Relaxed structures: I4/mmm In(001) on I4/mmm MoSi2(001)

1 cell of In(001) on 1 of MoSi2(001), with [010] along [100]; the film is strained by −3.3% and −3.3% in the plane and +7.1% along its normal. The learned potential PET-MAD placed the film on the substrate, for up to three pairs of terminations. DFT then relaxed up to 6 Å on each side of the interface, with the rest of the substrate held and the rest of the film rigid, and the same atoms of each slab alone.

The interface (In5Mo3Si6), relaxed in r2SCAN+rVV10:
14
Lattice="3.1979 0 0 0 3.1979 0 0 0 35.84" pbc="T T F"
Si 1.601 1.596 6.882
Mo 0 3.196 8.122
Si 1.599 1.598 9.378
Si 0 0 10.681
Mo 1.599 1.599 11.953
Si 3.197 0 13.248
Si 1.595 1.6 14.569
Mo 3.193 0.001 15.855
Si 1.595 1.6 17.103
In 0.013 3.195 18.95
In 1.707 1.558 21.457
In 0.074 0.009 24.075
In 1.672 1.6 26.556
In 0.072 0.004 29.032

The strained slab of I4/mmm In(001) alone (In5), relaxed in r2SCAN+rVV10:
5
Lattice="3.1979 0 0 0 3.1979 0 0 0 23.04" pbc="T T F"
In 0.011 3.182 6.472
In 1.614 1.594 9.037
In 0.051 0.007 11.508
In 1.649 1.597 13.989
In 0.05 0.002 16.465
